Relaxed point defects in AgHg2GaSe4 (I-4)

Each is one defect in a periodic cell, named by the atoms that it adds and removes. Nearby atoms may have rearranged, and its site needn't be the most stable one. Unless it was free, the lattice is the bulk crystal's, which may come from another functional.

One Se vacancy (Ag6Ga6Hg12Se23, charge +2), relaxed in r2SCAN:
47
Lattice="2.9998 -8.9993 -6.0348 2.9998 8.9993 -6.0348 8.9993 -2.9998 6.0348" pbc="T T T"
Hg 6.059 -2.949 -8.969
Se 7.666 1.492 -7.675
Se 7.691 -4.598 -7.554
Se 4.373 -1.427 -7.575
Se 10.338 -1.334 -7.618
Se 4.408 4.631 -7.6
Hg 6.061 0.091 -6.201
Hg 5.926 -6.001 -6.051
Ag 3.013 -3.006 -6.002
Ag 9.062 -2.929 -6.022
Ag 3.152 3 -6.034
Se 7.369 4.414 -4.551
Se 7.381 -7.596 -4.475
Se 13.398 -1.656 -4.459
Se 7.328 -1.633 -4.529
Se 10.537 1.608 -4.452
Se 4.566 7.654 -4.484
Se 4.612 -4.344 -4.443
Se 10.581 -4.343 -4.415
Se 4.587 1.509 -4.419
Hg 9.324 -0.472 -3.391
Ga 5.57 3.385 -3.449
Ga 5.97 -8.972 -3.056
Hg 2.961 -5.973 -3.09
Hg 8.988 -6.039 -3.013
Ga 6.019 -3.008 -3
Ga 12.039 -3.012 -2.977
Hg 2.796 -0.026 -2.964
Ga 11.961 2.929 -2.982
Hg 8.882 6.089 -3.024
Se 4.72 -1.444 -1.674
Se 10.499 4.359 -1.659
Se 10.649 -7.558 -1.568
Se 7.372 -4.406 -1.583
Se 10.726 -1.612 -1.499
Se 1.295 1.589 -1.517
Hg 3.054 -2.796 -0.133
Ag 11.88 5.906 -0.061
Hg 9.04 -8.975 -0.003
Ag 6.014 -5.991 -0.011
Hg 9.045 -3.086 -0.038
Ag 5.767 -0.394 0.413
Hg 9.436 3.259 0.428
Se 10.364 -4.713 1.601
Se 7.701 -1.464 1.626
Se 10.519 1.275 1.66
Ga 8.976 0.01 3.058

One Se vacancy (Ag6Ga6Hg12Se23, charge -2), relaxed in r2SCAN:
47
Lattice="2.9998 -8.9993 -6.0348 2.9998 8.9993 -6.0348 8.9993 -2.9998 6.0348" pbc="T T T"
Hg 6.175 -3.176 -9.09
Se 4.442 -1.463 -7.675
Se 10.402 -1.432 -7.622
Se 7.678 1.39 -7.578
Se 4.422 4.652 -7.647
Ag 3.036 -3.017 -6.079
Hg 6.142 -6.005 -6.033
Hg 6.008 -0.151 -6.005
Ag 9.065 2.983 -5.973
Ag 9.12 -2.964 -5.856
Hg 11.918 0.033 -5.919
Se 4.488 1.696 -4.675
Se 7.423 4.529 -4.574
Se 10.806 -4.446 -4.513
Se 4.693 -4.337 -4.465
Se 4.584 7.691 -4.45
Se 7.51 -7.645 -4.406
Se 13.451 -1.643 -4.448
Se 7.561 -1.486 -4.32
Se 10.528 1.588 -4.301
Ga 6.054 2.967 -3.31
Ga 6.127 -2.951 -3.052
Hg 3 0.104 -3.106
Ga 6.045 -8.995 -3.001
Hg 3.058 -6.007 -3.017
Hg 9.136 -5.844 -3.025
Ga 12.007 -2.999 -2.989
Ga 11.956 3.047 -3.01
Hg 7.85 1.144 -2.912
Hg 9.15 5.866 -2.866
Se 10.547 -1.503 -1.821
Se 4.758 -1.451 -1.662
Se 4.914 4.29 -1.57
Se 10.627 -7.649 -1.549
Se 7.403 -4.378 -1.55
Se 1.407 1.558 -1.475
Se 10.476 4.1 -1.435
Ag 11.791 0.078 -0.176
Hg 9.229 -2.914 -0.09
Hg 3.023 -2.806 -0.11
Ag 11.844 5.873 -0.125
Hg 8.037 1.938 -0.037
Ag 6.126 -0.094 0.093
Se 10.441 -4.647 1.588
Se 10.397 1.408 1.637
Se 7.721 -1.48 1.681
Ga 9.096 -0.01 3.082

One Se vacancy (Ag6Ga6Hg12Se23, charge -1, atomic moments summing to 0.7 μB), relaxed in r2SCAN:
47
Lattice="2.9998 -8.9993 -6.0348 2.9998 8.9993 -6.0348 8.9993 -2.9998 6.0348" pbc="T T T"
Hg 6.07 -3.048 -9.058
Se 7.713 1.411 -7.653
Se 4.406 -1.445 -7.624
Se 10.403 -1.425 -7.643
Se 4.42 4.647 -7.643
Hg 6.137 -0.123 -6.065
Hg 6.088 -6.013 -6.013
Ag 9.099 2.942 -5.98
Ag 9.053 -2.929 -5.916
Hg 11.869 0.055 -5.906
Se 4.529 1.636 -4.628
Se 7.547 -7.668 -4.496
Se 10.705 -4.452 -4.528
Se 4.686 -4.321 -4.45
Se 13.432 -1.657 -4.48
Se 7.425 4.442 -4.549
Se 4.595 7.667 -4.484
Se 7.579 -1.44 -4.267
Se 10.455 1.53 -4.25
Ga 5.952 3.027 -3.27
Ga 6.073 -9.008 -3.064
Hg 3.02 -6.004 -3.049
Hg 9.06 -5.905 -3.002
Ga 12.015 -3.016 -3.018
Ga 6.123 -2.932 -3.039
Hg 3.012 0.033 -3.045
Ga 11.914 2.992 -3.024
Hg 9.124 5.918 -2.925
Hg 7.694 1.04 -2.583
Se 10.541 -1.54 -1.834
Se 10.611 -7.655 -1.553
Se 4.811 -1.434 -1.584
Se 4.8 4.346 -1.573
Se 7.393 -4.383 -1.545
Se 1.383 1.541 -1.49
Se 10.446 4.133 -1.471
Ag 11.892 -0.041 -0.216
Hg 9.248 -2.967 -0.09
Hg 3.051 -2.845 -0.107
Ag 6.381 0.148 -0.067
Ag 11.852 5.857 -0.123
Ag 11.998 -6.045 -0.02
Hg 8.433 2.238 -0.015
Se 10.417 -4.668 1.618
Se 7.702 -1.442 1.608
Se 10.465 1.288 1.626
Ga 9.051 -0.042 3.083

One Ga vacancy (Ag6Ga5Hg12Se24, charge -3), relaxed in r2SCAN:
47
Lattice="2.9998 -8.9993 -6.0348 2.9998 8.9993 -6.0348 8.9993 -2.9998 6.0348" pbc="T T T"
Hg 6.221 -3.019 -8.856
Hg 5.947 2.951 -8.929
Se 4.37 -1.412 -7.673
Se 10.386 -1.433 -7.675
Se 7.651 1.383 -7.563
Se 4.376 4.634 -7.55
Ag 8.892 -3.054 -6.167
Hg 6.058 -5.757 -6.095
Ag 3.024 -2.991 -6.039
Hg 11.883 0.025 -6.046
Hg 5.778 0.101 -5.955
Ag 3.091 2.901 -5.941
Ag 8.912 3.128 -5.935
Se 7.365 -7.623 -4.497
Se 10.616 -4.369 -4.542
Se 7.389 -1.653 -4.494
Se 13.377 -1.622 -4.466
Se 4.638 7.634 -4.479
Se 4.544 -4.377 -4.381
Se 10.554 1.638 -4.414
Se 4.752 1.763 -4.307
Se 7.231 4.256 -4.32
Hg 3.004 0.192 -3.266
Hg 9.006 -5.996 -3.133
Ga 11.968 -3.026 -3.063
Ga 5.998 -8.996 -3.019
Ga 5.999 -2.963 -3.017
Ga 11.99 2.976 -2.982
Hg 8.808 0.007 -2.825
Se 4.631 -1.513 -1.65
Se 7.268 1.733 -1.705
Se 4.736 4.248 -1.697
Se 10.617 -7.585 -1.583
Se 7.355 -4.419 -1.597
Se 10.659 -1.588 -1.591
Se 10.624 4.357 -1.551
Se 1.361 1.614 -1.539
Ag 6.092 0.088 -0.083
Hg 8.965 2.677 -0.053
Hg 3.313 -3.043 0.044
Hg 8.991 -2.991 -0.016
Ag 11.995 5.971 -0.003
Se 10.39 -4.64 1.594
Se 7.585 -1.347 1.595
Se 10.469 1.366 1.669
Hg 5.995 -3.202 2.772
Ga 9.024 -0.003 3.049

One Ga vacancy (Ag6Ga5Hg12Se24, charge -2, atomic moments summing to 0.7 μB), relaxed in r2SCAN:
47
Lattice="2.9998 -8.9993 -6.0348 2.9998 8.9993 -6.0348 8.9993 -2.9998 6.0348" pbc="T T T"
Ga 8.981 -0.011 -9.056
Hg 6.181 -3.011 -8.942
Hg 5.96 2.967 -8.949
Se 4.368 -1.42 -7.67
Se 10.402 -1.423 -7.676
Se 7.748 -4.619 -7.646
Se 7.65 1.388 -7.565
Se 4.385 4.62 -7.544
Hg 6.055 -5.815 -6.128
Ag 8.972 -2.983 -6.076
Ag 3.024 -2.991 -6.023
Hg 11.906 0.034 -6.044
Hg 5.769 0.125 -5.993
Ag 2.996 8.969 -6.018
Ag 3.086 2.91 -5.933
Ag 8.903 3.12 -5.932
Se 7.354 -7.626 -4.488
Se 10.629 -4.377 -4.522
Se 7.366 -1.629 -4.511
Se 13.386 -1.616 -4.465
Se 4.658 7.608 -4.503
Se 4.564 -4.387 -4.408
Se 10.551 1.641 -4.41
Se 4.733 1.751 -4.301
Se 7.24 4.247 -4.282
Hg 2.97 0.179 -3.277
Hg 8.998 -6.001 -3.115
Ga 11.983 -3.018 -3.058
Ga 5.993 -2.974 -3.024
Ga 11.994 2.977 -2.964
Hg 8.861 0.002 -2.874
Se 4.621 -1.516 -1.668
Se 7.242 1.643 -1.688
Se 10.625 -7.574 -1.582
Se 7.348 -4.415 -1.598
Se 10.663 -1.586 -1.585
Se 1.356 1.605 -1.547
Se 10.624 4.361 -1.541
Hg 8.938 2.708 -0.1
Hg 3.356 -3.091 0.018
Hg 8.982 -2.992 -0.018
Ag 6.041 0.049 -0.033
Se 10.375 -4.652 1.586
Se 7.591 -1.348 1.597
Se 10.453 1.373 1.636
Hg 5.998 -3.188 2.792
Ga 9.022 0.005 3.048

One interstitial Se atom (Ag6Ga6Hg12Se25, charge -2), loosely relaxed in r2SCAN:
49
Lattice="2.9998 -8.9993 -6.0348 2.9998 8.9993 -6.0348 8.9993 -2.9998 6.0348" pbc="T T T"
Hg 5.987 -2.873 -9.036
Hg 5.803 3.132 -8.972
Ga 9.051 -0.147 -8.924
Se 7.488 1.55 -7.776
Se 7.647 -4.577 -7.69
Se 4.379 -1.303 -7.608
Se 4.439 4.815 -7.497
Se 9.563 -0.728 -6.596
Hg 5.871 -5.775 -6.079
Ag 9.1 -3.188 -6.071
Hg 6.142 0.12 -6.024
Hg 6.206 6.109 -5.572
Se 13.377 -1.515 -4.573
Se 10.7 -4.454 -4.491
Se 4.476 1.537 -4.469
Se 10.717 1.655 -4.469
Se 7.388 4.047 -4.483
Se 4.473 7.768 -4.45
Se 7.173 -7.39 -4.443
Se 4.464 -4.263 -4.44
Se 7.322 -1.721 -4.426
Ga 12.096 -2.973 -3.152
Hg 9.038 0.015 -3.235
Hg 8.945 -5.971 -3.107
Ga 5.906 2.876 -3.053
Ga 5.928 -3.003 -2.961
Hg 3.007 -0.188 -3.018
Ga 11.984 2.97 -2.986
Hg 8.943 5.631 -2.61
Se 10.708 -7.65 -1.775
Se 10.721 -1.579 -1.768
Se 1.462 1.61 -1.655
Se 7.394 -4.373 -1.569
Se 7.285 1.462 -1.637
Se 4.628 -1.616 -1.481
Se 10.704 4.291 -1.389
Hg 9.039 -9.204 -0.524
Ag 11.973 -6.012 -0.191
Ag 12.087 -0.012 -0.186
Ag 12.002 -11.828 -0.072
Ag 6.079 -6.123 -0.114
Hg 9.249 -3.034 -0.094
Hg 8.937 2.701 -0.011
Ag 5.849 0.145 0.139
Se 7.967 -1.251 1.236
Se 10.42 -4.738 1.561
Se 10.619 1.396 1.558
Se 5.042 -1.306 2.383
Ga 9.168 -0.051 2.837

One interstitial Se atom (Ag6Ga6Hg12Se25, charge -1, atomic moments summing to 0.7 μB), loosely relaxed in r2SCAN:
49
Lattice="2.9998 -8.9993 -6.0348 2.9998 8.9993 -6.0348 8.9993 -2.9998 6.0348" pbc="T T T"
Hg 5.982 -2.867 -9.093
Hg 5.829 3.122 -8.994
Se 7.51 1.546 -7.779
Se 7.599 -4.602 -7.714
Se 4.391 -1.311 -7.636
Se 4.426 4.751 -7.506
Se 9.639 -0.822 -6.762
Hg 5.813 -5.777 -6.098
Ag 9.074 -3.237 -6.116
Hg 6.165 0.058 -6.055
Ag 9.057 2.828 -6.093
Ag 3.07 -8.942 -6.043
Se 7.215 -7.388 -4.504
Se 10.671 -4.438 -4.485
Se 4.449 -4.243 -4.458
Se 7.364 -1.744 -4.465
Se 13.427 -1.59 -4.536
Se 4.523 1.534 -4.504
Se 10.706 1.624 -4.452
Se 7.411 4.112 -4.462
Se 4.633 7.694 -4.45
Hg 9.009 -0.009 -3.199
Hg 8.949 -5.964 -3.079
Ga 12.05 -2.97 -3.116
Ga 5.9 2.895 -3.065
Ga 6.074 -9.015 -2.968
Ga 5.927 -2.985 -2.998
Hg 2.953 -0.071 -3.034
Ga 12 2.955 -2.983
Hg 8.998 5.535 -2.672
Se 10.681 -7.57 -1.691
Se 10.672 -1.589 -1.709
Se 7.292 1.492 -1.661
Se 7.308 -4.414 -1.584
Se 1.363 1.622 -1.642
Se 4.61 -1.573 -1.539
Se 10.732 4.243 -1.367
Hg 9.097 -9.154 -0.306
Ag 11.954 -5.902 -0.126
Hg 9.104 -3.083 -0.147
Ag 12.059 -0.026 -0.143
Hg 8.915 2.721 0.005
Ag 5.841 0.128 0.082
Hg 3.249 -2.952 0.279
Se 7.88 -1.202 1.233
Se 10.365 -4.663 1.578
Se 10.567 1.374 1.566
Se 5.37 -1.165 2.636
Ga 9.069 0.021 2.894

One interstitial Ag atom (Ag7Ga6Hg12Se24, charge +1), relaxed in r2SCAN:
49
Lattice="2.9998 -8.9993 -6.0348 2.9998 8.9993 -6.0348 8.9993 -2.9998 6.0348" pbc="T T T"
Hg 6.083 -3.004 -9.05
Ga 8.989 -0.006 -9.046
Se 10.401 -1.399 -7.663
Se 7.63 1.43 -7.65
Se 7.601 -4.635 -7.588
Se 4.469 -1.232 -7.564
Se 4.403 4.634 -7.627
Ag 8.926 -2.921 -6.185
Ag 3.128 2.945 -6.152
Ag 3.009 -8.973 -6.036
Hg 5.929 -6.018 -5.998
Hg 11.797 -0.078 -5.841
Hg 6.195 0.147 -5.843
Se 7.376 -7.661 -4.48
Se 4.567 -4.315 -4.497
Se 10.554 -4.248 -4.486
Se 13.426 -1.609 -4.459
Se 7.381 4.351 -4.451
Se 4.588 7.649 -4.468
Se 7.463 -1.662 -4.421
Se 4.562 1.637 -4.416
Se 10.515 1.704 -4.423
Hg 3.005 -5.945 -3.056
Hg 8.903 -6.03 -3.025
Ag 12.02 -5.992 -3.029
Ga 5.994 -3.01 -3.034
Ga 12.012 -2.911 -2.993
Hg 2.987 -0.089 -3.042
Hg 8.981 0.026 -2.965
Ga 5.977 3.009 -3.009
Hg 9.015 5.935 -3.049
Se 10.543 -7.763 -1.559
Se 7.366 -4.394 -1.59
Se 4.664 -1.599 -1.589
Se 10.611 -1.574 -1.556
Se 1.392 1.544 -1.6
Se 7.319 1.601 -1.557
Se 10.676 4.42 -1.572
Ag 11.997 -6.007 -0.165
Ag 5.964 -5.963 -0.051
Hg 9.005 3.01 -0.081
Hg 3.031 -2.968 0.012
Hg 9.016 -3.033 0.025
Ag 5.993 -0.019 0.012
Se 10.425 -4.697 1.536
Se 10.438 1.243 1.538
Se 7.572 -1.412 1.553
Ga 9.013 -6 3.016
Ga 8.986 -0.112 3.015

One interstitial Hg atom (Ag6Ga6Hg13Se24, charge +2), loosely relaxed in r2SCAN:
49
Lattice="2.9998 -8.9993 -6.0348 2.9998 8.9993 -6.0348 8.9993 -2.9998 6.0348" pbc="T T T"
Hg 5.993 -2.928 -9.017
Se 7.607 -4.567 -7.638
Se 4.349 -1.35 -7.639
Se 7.558 1.527 -7.582
Se 4.436 4.609 -7.571
Se 10.162 -1.183 -7.523
Hg 5.961 -5.915 -6.066
Ag 9.002 -3.067 -6.063
Hg 5.994 0.01 -6.049
Ag 8.92 3.071 -5.918
Se 6.998 4.356 -4.634
Se 7.349 -7.605 -4.501
Se 4.557 -4.315 -4.49
Se 10.586 -4.328 -4.456
Se 7.407 -1.658 -4.515
Se 13.332 -1.53 -4.452
Se 4.498 1.573 -4.491
Se 4.515 7.734 -4.457
Se 10.513 1.68 -4.376
Hg 8.953 -5.976 -3.098
Hg 3 -5.945 -3.064
Ga 5.983 -2.986 -3.066
Hg 8.937 4.536 -3.118
Ga 5.841 -8.815 -3.045
Ga 11.989 -2.953 -3.03
Hg 8.891 -0.059 -3.003
Hg 2.926 0.015 -3.045
Ga 5.829 2.919 -3.025
Ga 12.06 2.918 -2.988
Se 10.626 -7.549 -1.646
Se 7.258 -4.469 -1.62
Se 10.614 -1.574 -1.582
Se 4.748 -1.451 -1.641
Se 1.362 1.633 -1.583
Se 7.355 1.67 -1.612
Se 10.775 4.336 -1.457
Hg 9.164 -3.34 -0.267
Hg 2.884 -2.562 -0.244
Ag 11.998 -5.965 -0.071
Ag 12.021 -0.002 -0.066
Ag 11.968 -11.805 0.056
Hg 9.017 -8.8 0.075
Ag 6.075 0.066 0.073
Hg 8.955 2.933 0.145
Se 7.933 -1.283 1.388
Se 10.412 -4.688 1.604
Se 10.531 1.407 1.575
Hg 5.984 -1.446 2.883
Ga 9.118 0.108 3.016

One interstitial Ga atom (Ag6Ga7Hg12Se24, charge +3), relaxed in r2SCAN:
49
Lattice="2.9998 -8.9993 -6.0348 2.9998 8.9993 -6.0348 8.9993 -2.9998 6.0348" pbc="T T T"
Hg 5.96 -2.976 -9.15
Ga 8.851 0.02 -8.989
Hg 5.975 2.935 -9.007
Se 7.757 -4.465 -7.728
Se 10.462 -1.356 -7.72
Se 4.252 -1.549 -7.635
Se 4.389 4.592 -7.647
Se 7.519 1.349 -7.54
Hg 5.91 -5.579 -6.343
Hg 5.847 -0.152 -6.066
Ag 3.057 2.965 -6.127
Ag 3.044 -8.87 -6.042
Ag 9.027 -3.06 -5.965
Ag 8.819 2.987 -6.017
Hg 11.809 -0.056 -5.641
Se 7.186 4.401 -4.589
Se 4.553 -4.437 -4.452
Se 10.712 -4.383 -4.548
Se 7.393 -1.673 -4.512
Se 4.586 1.611 -4.513
Se 4.538 7.689 -4.465
Se 7.44 -7.69 -4.36
Se 13.409 -1.682 -4.425
Se 10.45 1.742 -4.403
Hg 8.893 -5.611 -3.187
Ga 9 -9.077 -3.079
Ga 5.955 -2.989 -3.089
Hg 3.046 0.026 -3.067
Ga 5.975 2.939 -3.064
Hg 9.035 5.236 -3.102
Ga 11.989 -3.028 -2.99
Hg 8.896 -0.039 -3.04
Ga 12.005 2.971 -3.006
Se 10.489 -7.712 -1.709
Se 7.186 -4.454 -1.574
Se 4.669 -1.553 -1.633
Se 10.618 -1.578 -1.618
Se 1.472 1.607 -1.551
Se 7.347 1.599 -1.594
Se 10.762 4.374 -1.448
Hg 9.136 -3.276 -0.316
Hg 2.884 -2.771 -0.158
Ag 6.125 -0.093 -0.041
Hg 9.064 2.839 -0.025
Ag 11.923 -5.993 0.129
Se 10.484 1.281 1.545
Se 10.335 -4.577 1.612
Se 7.579 -1.473 1.752
Ga 9.132 -0.025 3.032

One interstitial Ga atom (Ag6Ga7Hg12Se24, charge +2, atomic moments summing to 0.7 μB), loosely relaxed in r2SCAN:
49
Lattice="2.9998 -8.9993 -6.0348 2.9998 8.9993 -6.0348 8.9993 -2.9998 6.0348" pbc="T T T"
Hg 5.95 -2.997 -9.123
Ga 8.832 -0.036 -9.056
Hg 5.98 2.938 -8.996
Se 7.742 -4.5 -7.704
Se 10.493 -1.339 -7.747
Se 4.375 4.594 -7.671
Se 4.268 -1.529 -7.611
Se 7.551 1.325 -7.575
Hg 5.936 -5.68 -6.278
Hg 5.875 -0.11 -6.054
Ag 8.883 2.926 -6.055
Ag 3.058 2.996 -6.114
Ag 9.051 -2.991 -6.048
Hg 11.958 0.032 -5.673
Se 10.737 -4.29 -4.59
Se 7.212 4.298 -4.595
Se 4.552 -4.431 -4.46
Se 7.399 -1.677 -4.514
Se 4.56 1.607 -4.505
Se 4.501 7.626 -4.495
Se 13.445 -1.697 -4.411
Se 10.436 1.689 -4.383
Se 7.404 -7.646 -4.346
Ga 8.998 -9.019 -3.103
Hg 9.013 -5.562 -3.079
Ga 5.954 -2.991 -3.087
Hg 3.056 -0.029 -3.058
Ga 5.963 2.925 -3.06
Hg 8.976 5.422 -3.094
Ga 12.021 -3.018 -2.99
Hg 8.891 -0.063 -3.012
Ga 11.958 2.963 -3.009
Se 10.5 -7.684 -1.7
Se 4.638 -1.603 -1.622
Se 10.631 -1.579 -1.605
Se 1.464 1.567 -1.562
Se 7.322 1.575 -1.586
Se 7.174 -4.407 -1.549
Se 10.716 4.358 -1.483
Hg 9.123 -3.238 -0.266
Hg 2.913 -2.884 -0.093
Ag 12.01 -11.913 -0.043
Ag 5.996 -0.048 -0.037
Hg 9.018 2.865 -0.029
Ag 11.915 -6 0.105
Se 10.466 1.309 1.541
Se 10.316 -4.608 1.606
Se 7.562 -1.432 1.721
Ga 9.149 -0.029 3.032

Se in place of one Ag atom (Ag5Ga6Hg12Se25, charge +3), loosely relaxed in r2SCAN:
48
Lattice="2.9998 -8.9993 -6.0348 2.9998 8.9993 -6.0348 8.9993 -2.9998 6.0348" pbc="T T T"
Hg 5.857 -3.071 -8.986
Se 7.569 -4.611 -7.621
Se 4.393 -1.365 -7.618
Se 10.247 -1.388 -7.608
Se 7.602 1.434 -7.609
Se 4.34 4.54 -7.606
Ag 8.916 -3.034 -6.067
Hg 5.997 0.033 -5.975
Ag 8.973 2.997 -6.013
Hg 6.091 -5.929 -5.833
Se 7.452 -7.702 -4.473
Se 4.563 -4.303 -4.462
Se 10.531 -4.331 -4.462
Se 7.403 -1.641 -4.458
Se 13.329 -1.564 -4.516
Se 4.594 7.579 -4.537
Se 4.577 1.66 -4.416
Se 10.593 1.707 -4.391
Se 7.417 4.369 -4.391
Hg 3.195 -0.216 -3.143
Hg 9.014 -0.046 -3.079
Ga 5.951 -8.924 -3.028
Hg 3.054 -5.957 -3.013
Hg 8.972 -6.008 -3.021
Ga 11.999 -3.057 -3.037
Ga 6.037 -3.016 -3.007
Ga 5.994 2.999 -2.969
Se 10.658 -7.559 -1.569
Se 7.356 -4.448 -1.573
Se 10.69 -1.585 -1.637
Se 7.462 1.64 -1.611
Se 4.749 -1.593 -1.514
Se 1.404 1.517 -1.543
Se 10.613 4.431 -1.533
Hg 3.148 -3.183 -0.166
Hg 8.856 -8.826 -0.138
Hg 9.033 -3.008 -0.125
Se 0.035 -0.001 -0.069
Ag 12.005 -5.936 -0.025
Ag 11.981 -0.046 0.006
Ag 6.147 0.064 -0.045
Hg 8.888 2.914 0.213
Se 7.616 -1.409 1.543
Se 10.406 -4.598 1.561
Se 10.389 1.245 1.626
Hg 5.883 -2.807 2.922
Ga 9.1 -5.978 3.022
Ga 8.891 -0.046 3.043

Se in place of one Ag atom (Ag5Ga6Hg12Se25, charge +1), loosely relaxed in r2SCAN:
48
Lattice="2.9998 -8.9993 -6.0348 2.9998 8.9993 -6.0348 8.9993 -2.9998 6.0348" pbc="T T T"
Hg 5.79 -3.22 -8.98
Se 10.383 -1.492 -7.654
Se 7.641 -4.569 -7.623
Se 4.391 -1.411 -7.607
Se 4.268 4.581 -7.613
Se 7.698 1.413 -7.524
Ag 3.033 -3.019 -6.072
Hg 6 -5.984 -6.039
Ag 9.012 -3.006 -6.002
Hg 5.994 0.033 -6.006
Ag 9.017 3.07 -5.929
Se 3.379 -8.493 -5.365
Se 7.391 -7.642 -4.463
Se 4.588 -4.362 -4.455
Se 10.606 -4.429 -4.5
Se 7.379 -1.664 -4.473
Se 10.59 1.535 -4.507
Se 4.535 1.613 -4.451
Se 7.304 4.419 -4.48
Se 4.56 7.634 -4.323
Se 13.367 -1.508 -4.231
Hg 2.957 -0.16 -3.132
Hg 8.956 -0.042 -3.052
Ga 11.933 2.958 -3.095
Hg 9.069 5.88 -3.064
Ga 6.048 -8.966 -2.951
Hg 8.988 -6.02 -3.042
Ga 11.948 -3.115 -3.005
Ga 6.01 -3.024 -3.016
Ga 5.952 2.992 -3.047
Hg 3.155 -5.872 -2.803
Se 1.425 1.6 -1.691
Se 10.676 -7.603 -1.616
Se 7.359 -4.436 -1.591
Se 4.666 -1.567 -1.592
Se 10.636 -1.62 -1.623
Se 7.362 1.62 -1.635
Se 10.784 4.47 -1.638
Hg 8.989 -9.003 -0.162
Hg 2.996 -3.037 -0.181
Hg 9.06 3.122 -0.217
Hg 8.98 -2.98 -0.041
Ag 11.946 -0.043 0.011
Ag 6.012 0.067 -0.035
Se 10.354 -4.711 1.486
Se 7.54 -1.38 1.523
Se 10.293 1.347 1.473
Ga 8.952 -0.04 2.942

Se in place of one Ag atom (Ag5Ga6Hg12Se25, charge +2, atomic moments summing to 0.7 μB), loosely relaxed in r2SCAN:
48
Lattice="2.9998 -8.9993 -6.0348 2.9998 8.9993 -6.0348 8.9993 -2.9998 6.0348" pbc="T T T"
Hg 5.911 -2.958 -8.974
Ga 8.984 0.013 -8.971
Hg 5.948 2.958 -9.012
Se 7.52 -4.652 -7.597
Se 7.658 1.456 -7.573
Se 4.372 4.612 -7.574
Se 4.326 -1.386 -7.537
Se 10.313 -1.384 -7.499
Ag 8.878 -3.05 -6.077
Hg 6.049 0.009 -6.047
Ag 3.001 3.03 -5.999
Ag 9.021 3.014 -5.973
Hg 12.067 -0.062 -5.939
Hg 6.075 -5.985 -5.794
Se 4.64 1.681 -4.472
Se 7.446 -7.759 -4.45
Se 4.537 -4.38 -4.414
Se 10.489 -4.277 -4.378
Se 13.418 -1.709 -4.386
Se 7.385 -1.646 -4.433
Se 10.63 1.645 -4.431
Se 7.407 4.38 -4.426
Se 4.607 7.585 -4.358
Hg 3.23 -0.196 -3.253
Hg 9.029 -0.046 -3.073
Hg 8.952 -6.049 -3.003
Ga 6.006 -3.036 -3.001
Ga 5.992 3.037 -2.971
Ga 11.969 -2.988 -2.932
Se 1.449 1.562 -1.806
Se 10.622 4.492 -1.714
Se 10.603 -7.633 -1.57
Se 7.352 -4.446 -1.571
Se 4.692 -1.602 -1.55
Se 7.493 1.699 -1.622
Se 10.638 -1.55 -1.528
Hg 9.001 -3.034 -0.057
Ag 6.101 0.096 -0.148
Ag 11.996 -6.072 -0.03
Hg 3.021 -2.981 0.002
Hg 8.824 3.012 0.242
Se 10.425 -4.654 1.519
Se 7.566 -1.356 1.481
Se 10.391 1.37 1.605
Hg 5.777 -2.724 2.852
Ga 8.877 0.026 2.943
Ga 9.093 -6.023 2.986
Se 9.189 -3.099 5.457

Se in place of one Hg atom (Ag6Ga6Hg11Se25, charge +2), relaxed in r2SCAN:
48
Lattice="2.9998 -8.9993 -6.0348 2.9998 8.9993 -6.0348 8.9993 -2.9998 6.0348" pbc="T T T"
Hg 6.241 -3.215 -9.192
Ga 9 -0.101 -9.026
Se 7.51 1.401 -7.69
Se 7.728 -4.668 -7.559
Se 10.365 -1.423 -7.559
Se 4.514 -1.308 -7.59
Se 4.278 4.638 -7.588
Ag 3.125 -2.899 -6.067
Se 5.994 0.078 -6.132
Ag 8.896 2.958 -6.119
Hg 6.013 -6.044 -6.019
Ag 9.113 -3.089 -5.937
Se 4.607 -4.363 -4.468
Se 7.431 -1.702 -4.48
Se 13.4 -1.619 -4.491
Se 4.543 1.576 -4.471
Se 10.538 1.646 -4.502
Se 7.396 4.347 -4.467
Se 4.585 7.632 -4.48
Se 7.364 -7.64 -4.356
Se 10.686 -4.419 -4.336
Hg 2.791 -5.789 -3.177
Hg 9.016 -6.039 -2.954
Ga 5.981 -3.014 -2.995
Ga 11.998 -2.886 -2.994
Hg 2.868 -0.187 -2.982
Hg 9.031 0.005 -3.017
Ga 6.051 2.95 -3.025
Ga 11.929 3.003 -3.046
Hg 8.964 6.01 -3.027
Se 7.34 -4.429 -1.578
Se 4.656 -1.569 -1.569
Se 7.373 1.547 -1.569
Se 1.411 1.587 -1.603
Se 10.64 4.459 -1.605
Se 10.727 -7.549 -1.53
Se 10.606 -1.588 -1.529
Hg 9.016 3.044 -0.084
Hg 9.014 -8.921 -0.034
Hg 3.025 -3.017 -0.03
Hg 8.894 -2.979 0.037
Ag 0.02 0.03 -0.022
Ag 5.958 0.047 0.049
Ag 11.963 0.015 0.056
Se 10.345 -4.69 1.505
Se 7.568 -1.315 1.612
Se 10.385 1.417 1.606
Ga 9.02 0.004 3.04
